Relaxed structures: amorphous Zn37Ga36In27 oxide

A learned potential made each cell by melting and quenching, and DFT then relaxed it at 0 K.

A cell of the glass, with its volume free (Ga16In12O58Zn16), relaxed in r2SCAN+rVV10:
102
Lattice="10.8969 0 0 0 10.8969 0 0 0 10.8969" pbc="T T T"
O 9.329 4.746 0.111
In 2.677 9.628 0.43
O 6.461 10.556 0.362
In 8.174 1.002 0.644
O 10.26 2.068 0.704
O 4.414 3.307 0.776
O 0.736 10.234 0.765
O 5.394 5.782 0.855
O 2.589 7.319 0.944
In 7.524 5.575 0.986
Ga 4.452 7.298 0.984
Zn 4.9 0.634 1.103
In 2.413 3.261 1.181
Ga 10.398 3.895 1.364
O 1.11 4.796 1.449
O 10.544 7.342 1.644
Zn 10.081 9.244 1.605
Zn 6.786 9.166 1.657
O 7.305 3.503 1.873
O 3.828 10.164 2.056
Zn 0.381 0.721 2.169
Ga 5.516 3.345 2.307
O 1.977 1.694 2.364
O 5.382 8.052 2.413
In 1.425 6.631 2.612
O 8.518 1.028 2.704
O 5.237 1.609 2.71
O 8.348 9.075 2.685
O 7.885 6.303 2.83
O 9.949 3.763 3.108
Ga 8.361 2.795 3.236
Zn 3.466 1.045 3.439
O 5.106 4.754 3.414
Zn 9.294 7.389 3.508
O 10.672 10.267 3.52
O 2.316 8.4 3.559
Ga 4.058 9.014 3.627
In 6.193 6.549 3.955
O 2.34 5.445 4.217
In 8.533 10.36 4.31
O 0.193 7.326 4.379
Ga 0.885 9.12 4.482
Ga 3.777 4.391 4.621
O 3.323 2.613 4.697
O 3.712 10.503 4.716
O 4.933 7.866 4.935
O 8.484 2.883 5.046
Zn 10.34 3.674 5.069
O 6.717 0.434 5.199
O 7.332 5.666 5.442
O 8.774 8.275 5.417
Zn 1.399 6.348 5.665
O 0.514 2.232 5.804
Ga 2.287 2.346 6.144
Ga 7.77 1.624 6.167
O 4.724 4.385 6.221
O 10.672 5.267 6.217
Zn 8.963 6.363 6.235
O 9.08 0.244 6.319
O 0.79 9.71 6.27
In 4.966 10.885 6.262
Zn 10.879 0.713 6.819
Ga 6.567 4.798 6.83
Zn 4.543 7.537 6.776
Zn 9.675 9.122 6.851
O 3.029 0.931 7.161
O 2.681 6.554 7.211
O 7.108 2.986 7.302
O 2.322 3.677 7.516
O 4.219 9.311 7.497
Zn 2.307 9.817 7.503
Ga 3.765 4.993 7.714
O 5.487 6.114 7.818
O 8.261 5.431 7.967
O 5.944 0.537 8.074
In 0.534 4.677 8.078
O 0.478 0.678 8.72
O 10.077 3.259 8.736
O 6.922 8.648 8.716
O 9.89 8.752 8.661
Ga 6.332 2.159 8.775
In 3.124 1.837 9.035
O 4.787 3.126 8.989
Zn 7.001 6.673 8.973
Ga 8.473 4.045 9.339
O 1.909 9.111 9.32
In 5.332 9.84 9.33
O 0.57 6.194 9.424
In 2.435 7.114 9.508
O 3.486 5.32 9.564
Ga 8.405 8.889 9.737
Zn 0.126 9.925 9.745
Ga 0.038 2.04 9.847
O 7.776 2.239 9.912
O 6.809 4.762 9.971
O 1.71 2.782 10.179
O 3.863 0.336 10.299
O 4.35 8.316 10.346
Ga 4.977 4.541 10.354
O 8.225 7.262 10.672
Zn 10.187 6.62 10.766
O 9.141 10.156 10.87

A cell of the glass, with its volume free (Ga16In12O58Zn16), relaxed in r2SCAN+rVV10:
102
Lattice="10.8 0 0 0 10.8 0 0 0 10.8" pbc="T T T"
Ga 7.452 0.207 0.095
O 2.437 1.024 0.072
O 1.672 4.174 0.136
Ga 10.715 3.718 0.158
O 4.205 9.629 0.371
O 5.556 7.347 0.684
Ga 10.536 8.051 0.702
O 8.641 6.177 0.83
O 1.044 9.424 0.845
Zn 4.719 5.642 0.883
In 6.023 2.873 1
O 0.939 6.684 1.134
O 4.121 3.859 1.337
In 7.413 7.772 1.599
Zn 3.353 0.892 1.746
O 7.89 0.562 1.803
O 9.218 8.756 1.781
O 5.144 1.327 2.004
O 10.35 3.654 1.953
O 0.038 0.802 2.053
In 4.184 8.576 2.184
O 7.29 3.411 2.605
In 8.718 4.969 2.572
Zn 1.171 9.995 2.709
O 4.032 6.566 2.776
Zn 9.277 10.473 2.818
Ga 0.52 2.327 2.941
O 6.141 9.092 2.896
Zn 6.389 0.262 3.005
O 2.399 2.105 3.147
Zn 0.99 6.341 3.054
O 3.11 10.187 3.075
Zn 3.301 3.862 3.153
O 7.142 6.314 3.164
Ga 5.498 5.926 3.767
O 10.062 5.857 3.902
Ga 6.394 3.019 4.182
O 4.985 4.223 4.236
O 2.006 4.974 4.197
O 1.783 7.791 4.155
O 10.602 9.871 4.157
O 5.656 1.37 4.587
O 10.732 2.578 4.646
In 3.552 0.78 4.71
Zn 6.262 8.576 4.738
O 8.039 0.207 4.792
Zn 0.266 4.414 5.082
In 3.023 6.505 5.308
O 5.147 6.981 5.299
Ga 1.029 9.038 5.293
Zn 9.168 1.765 5.358
O 7.762 3.235 5.442
Zn 9.437 6.765 5.561
O 7.812 7.794 5.661
O 5.121 9.937 5.685
Zn 8.969 9.593 5.844
O 2.087 10.438 5.905
Ga 6.544 0.321 6.078
O 3.133 1.964 6.35
O 10.492 8.482 6.53
O 10.244 5.34 6.563
O 2.558 7.995 6.852
In 6.426 6.863 7.05
Zn 3.779 9.534 7.019
O 9.964 1.156 7.08
In 1.283 1.263 7.149
O 3.543 5.484 7.098
Ga 7.138 3.338 7.166
Zn 3.119 3.647 7.191
O 6.172 1.728 7.276
O 7.618 10.055 7.273
O 6.255 4.866 7.616
O 1.228 3.353 7.695
Ga 0.253 4.843 8.104
Ga 3.28 6.914 8.346
In 0.849 8.445 8.317
O 5.022 7.834 8.353
O 8.297 3.248 8.568
O 7.842 6.998 8.555
O 4.187 10.614 8.611
Ga 9.295 1.725 8.702
O 1.329 6.275 8.718
Ga 5.117 1.39 8.757
In 8.381 8.993 8.841
O 1.226 10.587 8.798
O 4.076 2.912 8.995
Zn 5.004 4.627 9.079
O 2.584 8.328 9.528
O 10.094 4.912 9.703
In 8.068 5.323 9.75
O 10.124 8.303 9.711
O 8.977 0.169 9.767
Ga 2.853 10.177 9.922
O 10.566 2.183 9.99
O 3.67 5.862 9.959
Ga 5.269 8.541 10.068
O 6.314 1.47 10.19
O 6.981 9.259 10.423
Ga 1.855 5.948 10.505
Zn 3.025 2.907 10.643
O 6.305 4.578 10.585
In 0.252 0.346 10.761

A cell of the glass, with its volume free (Ga16In12O58Zn16), relaxed in r2SCAN+rVV10:
102
Lattice="10.9166 0 0 0 10.9166 0 0 0 10.9166" pbc="T T T"
Zn 6.435 3.68 0.186
O 8.883 9.369 0.195
O 3.633 1.633 0.306
Ga 1.967 2.582 0.346
In 4.379 8.355 0.292
O 9.874 6.43 0.537
In 9.825 1.905 0.594
O 6.218 10.316 0.62
O 0.964 1.061 0.706
O 2.919 6.878 0.703
O 5.227 5.005 1.096
In 0.964 7.216 1.062
O 2.591 4.012 1.375
O 5.99 7.765 1.532
O 3.453 9.9 1.46
Ga 1.758 10.538 1.54
O 6.179 2.372 1.588
In 4.856 0.609 1.705
O 0.527 9.139 1.818
Ga 9.71 9.808 1.798
Ga 6.82 9.293 2.035
O 9.188 3.406 2.12
O 9.558 0.659 2.23
Zn 9.526 5.312 2.222
In 4.558 3.662 2.552
Zn 6.02 6.201 2.563
O 0.627 5.943 2.722
Zn 7.437 3.028 2.933
Ga 1.792 4.573 2.941
O 8.414 9.124 2.903
O 3.971 1.782 3.205
O 1.549 0.179 3.364
O 5.835 10.228 3.359
Zn 10.064 1.928 3.548
O 0.938 3.029 3.589
O 6.255 4.52 3.604
O 8.96 6.264 3.738
Ga 2.297 1.771 3.903
O 3.255 4.536 4.03
O 7.682 1.818 4.413
Zn 10.788 6.737 4.38
O 6.134 7.185 4.434
O 3.05 8.586 4.474
Ga 1.577 9.675 4.531
In 8.151 7.934 4.565
O 0.031 8.636 4.712
Zn 6.87 0.212 4.883
In 5.08 9.003 4.985
O 10.203 2.174 5.454
In 6.011 5.307 5.541
Zn 0.437 3.665 5.624
O 2.656 1.97 5.665
O 7.274 9.418 5.802
Ga 8.474 2.578 5.884
O 0.025 5.556 5.867
O 5.193 0.112 6.03
Zn 3.266 4.182 6.004
O 8.022 4.358 6.121
Zn 2.896 7.518 6.076
O 1.245 10.362 6.231
O 4.031 5.943 6.26
Ga 4.348 1.67 6.366
O 9.163 7.728 6.439
O 5.178 3.314 6.465
Ga 10.835 9.05 6.605
O 4.486 8.482 6.972
O 1.694 3.925 7.108
Zn 1.605 1.048 7.167
In 9.15 5.78 7.158
O 1.289 7.86 7.272
O 7.924 1.975 7.517
Zn 1.232 5.816 7.519
Ga 8.081 8.949 7.524
O 6.551 5.773 7.593
O 9.639 9.978 7.716
O 3.479 1.12 7.993
Zn 4.71 6.742 7.955
In 6.709 3.6 8.097
In 4.823 10.191 8.145
Zn 9.453 0.951 8.304
O 0.28 1.737 8.326
O 10.536 4.966 8.543
O 6.839 9.534 8.75
Ga 0.821 3.426 8.776
O 2.684 6.278 8.832
O 8.568 7.288 8.885
Ga 2.077 8.049 9.014
O 5.695 0.913 9.271
Ga 4.171 2.043 9.505
O 5.147 3.662 9.522
O 3.406 9.228 9.491
O 2.52 3.396 9.647
Zn 6.975 6.367 9.551
O 5.173 6.84 9.849
O 7.759 4.513 9.93
Ga 7.151 10.891 10.035
O 8.581 1.121 10.085
O 0.551 8.122 10.056
Ga 9.615 7.951 10.24
Zn 9.655 4.837 10.297
In 3.699 5.225 10.467
O 0.086 3.417 10.68

A cell of the glass, with its volume free (Ga15In11O55Zn16), relaxed in r2SCAN+rVV10:
97
Lattice="10.6489 0 0 0 10.6489 0 0 0 10.6489" pbc="T T T"
O 3.562 0.875 0
Zn 10.117 4.071 0.026
In 8.152 6.222 0.318
In 5.317 8.037 0.596
O 6.121 10.569 0.644
Zn 0.058 8.627 0.791
Zn 8.023 10.626 0.819
O 2.582 3.887 0.889
O 0.959 10.638 0.898
O 5.652 2.9 0.981
In 4.453 4.777 1.028
O 3.563 6.734 0.96
O 9.135 1.584 1.265
O 6.237 5.942 1.301
O 3.608 9.272 1.41
Ga 4.496 0.279 1.532
O 9.177 9.28 1.647
O 0.999 7.121 1.827
O 10.456 4.229 2.049
Ga 1.604 3.633 2.413
O 8.678 6.514 2.382
Ga 2.702 7.835 2.403
O 6.402 8.507 2.403
Ga 1.015 0.164 2.741
Ga 8.224 8.297 2.833
Ga 10.549 6.011 2.886
In 5.969 2.591 3.041
Ga 6.775 5.483 3.007
O 4.6 1.066 3.121
In 9.245 2.584 3.081
O 1.67 1.933 3.157
O 7.607 3.892 3.182
O 4.897 4.489 3.222
O 1.792 9.278 3.377
O 1.825 4.976 3.614
O 3.702 7.359 3.946
O 10.366 0.568 4.043
O 7.633 1.411 4.044
In 5.687 8.274 4.289
O 6.502 6.403 4.565
O 10.249 6.516 4.634
O 8.092 8.781 4.614
In 3.637 5.345 4.683
O 10.299 3.197 4.803
Zn 4.256 0.822 5.018
Ga 0.902 1.742 5.015
Zn 2.581 9.19 5.083
Zn 8.877 10.519 5.071
Zn 0.374 4.942 5.416
O 4.706 9.615 5.379
O 2.392 0.597 5.573
O 5.399 2.268 5.567
Ga 7.235 2.246 5.669
Zn 9.414 7.748 5.942
O 2.166 5.342 6.207
O 7.738 3.816 6.451
In 6.762 5.614 6.457
O 4.788 4.812 6.571
O 8.492 1.288 6.652
O 2.613 8.452 6.849
O 0.813 2.089 6.859
Zn 9.597 2.976 6.866
O 9.585 9.577 6.897
Ga 1.909 6.816 7.292
O 8.238 6.779 7.339
O 10.482 4.563 7.447
O 0.206 7.398 7.448
In 4.534 9.115 7.408
Ga 2.307 1.102 7.492
In 4.877 2.934 7.527
O 5.489 7.231 7.472
O 4.196 0.631 7.632
Zn 1.615 4.057 7.848
Ga 8.448 10.608 7.944
Zn 0.515 9.196 8.126
O 6.727 9.902 8.062
O 2.95 2.797 8.331
Zn 4.392 5.857 8.345
Zn 7.131 7.998 8.345
Zn 9.757 6.063 8.374
O 1.577 0.023 8.798
O 6.375 2.17 8.794
O 2.49 5.875 8.814
In 5.422 0.408 9.392
O 4.274 9.099 9.52
O 5.187 4.598 9.555
O 9.118 0.091 9.655
O 0.536 2.626 10.022
O 1.326 8.415 10.023
Ga 6.583 3.446 10.127
Zn 2.503 2.466 10.25
O 8.196 4.266 10.221
O 7.157 7.852 10.226
O 10.211 6.05 10.27
Ga 2.576 9.832 10.251
Zn 1.735 6.528 10.526
Ga 10.389 1.09 10.581

A cell of the glass, with its volume free (Ga16In12O58Zn16), relaxed in r2SCAN+rVV10:
102
Lattice="10.8364 0 0 0 10.8364 0 0 0 10.8364" pbc="T T T"
O 10.069 3.221 0.012
O 4.904 7.9 0.059
O 0.817 5.515 0.268
Ga 8.765 0.449 0.35
In 0.839 1.765 0.359
In 6.82 8.618 0.484
Zn 8.107 3.267 0.611
Ga 0.134 7.323 0.572
Zn 2.052 9.744 0.655
Zn 2.592 4.504 0.807
O 7.358 1.496 0.903
O 6.985 5.102 1.049
Ga 3.485 7.283 0.994
O 8.402 9.714 1.28
O 2.186 0.642 1.442
O 4.279 3.276 1.459
Ga 10.5 4.444 1.488
O 10.213 0.711 1.554
O 9.689 6.194 1.651
O 5.059 0.132 1.765
O 1.253 3.53 2.027
O 0.162 8.613 1.983
Zn 3.646 1.603 2.108
O 3.677 5.899 2.202
Ga 7.943 6.283 2.153
O 6.753 7.67 2.272
O 2.884 8.594 2.314
O 9.15 3.477 2.494
In 5.472 4.646 2.524
Ga 9.757 9.906 2.654
In 6.802 0.861 2.823
Zn 9.949 1.838 3.195
In 4.129 9.825 3.4
O 6.373 2.781 3.645
O 8.646 0.402 3.732
Zn 1.924 3.255 3.818
O 7.464 5.623 3.822
In 1.297 8.347 3.866
O 3.376 1.973 4.025
Zn 8.014 3.736 4.13
Zn 6.629 8.338 4.121
Zn 3.913 6.377 4.161
O 10.81 9.955 4.326
O 5.828 10.59 4.372
O 4.664 4.643 4.471
O 4.848 8.058 4.502
O 8.451 8.486 4.453
O 0.398 2.027 4.67
Ga 4.799 2.849 4.807
O 0.12 6.874 4.844
O 2.644 9.865 4.909
In 8.968 6.528 5.064
O 9.362 4.348 5.345
O 2.569 7.128 5.308
O 1.544 4.328 5.422
In 1.282 0.372 5.687
In 9.044 10.083 5.659
Ga 0.013 3.407 5.882
Ga 1.292 6.044 6.056
Ga 5.703 0.173 6.187
Zn 3.667 8.489 6.165
O 5.167 1.94 6.347
O 7.442 0.081 6.733
O 10.379 0.33 6.957
O 8.496 6.458 7.023
O 7.802 2.884 7.206
O 4.733 9.768 7.154
O 2.359 1.21 7.438
Zn 8.609 4.579 7.356
O 3.788 4.038 7.592
O 10.531 3.211 7.674
O 9.079 8.978 7.748
Zn 9.191 1.722 7.844
O 1.375 9.274 7.796
In 5.925 3.178 7.929
O 0.967 5.983 7.879
O 3.61 7.313 8.056
O 6.007 5.374 8.297
Ga 2.99 2.636 8.458
Ga 4.168 5.609 8.531
Zn 7.62 10.13 8.458
Ga 9.001 7.259 8.643
Ga 10.497 9.915 8.613
Ga 2.263 10.669 8.659
Zn 1.632 7.571 8.815
In 4.762 8.78 9.018
In 0.204 4.485 9.282
O 9.05 5.36 9.279
O 9.061 0.389 9.377
O 4.595 2.046 9.355
O 10.391 8.015 9.742
O 1.849 3.107 9.846
Ga 7.174 5.448 9.809
O 7.45 7.341 9.786
O 6.322 10.057 9.823
O 0.819 0.016 9.869
O 6.863 3.552 9.914
O 3.508 10.23 9.911
O 3.891 5.231 10.325
Zn 5.027 0.553 10.605
Zn 5.029 3.584 10.583
O 1.992 7.852 10.789
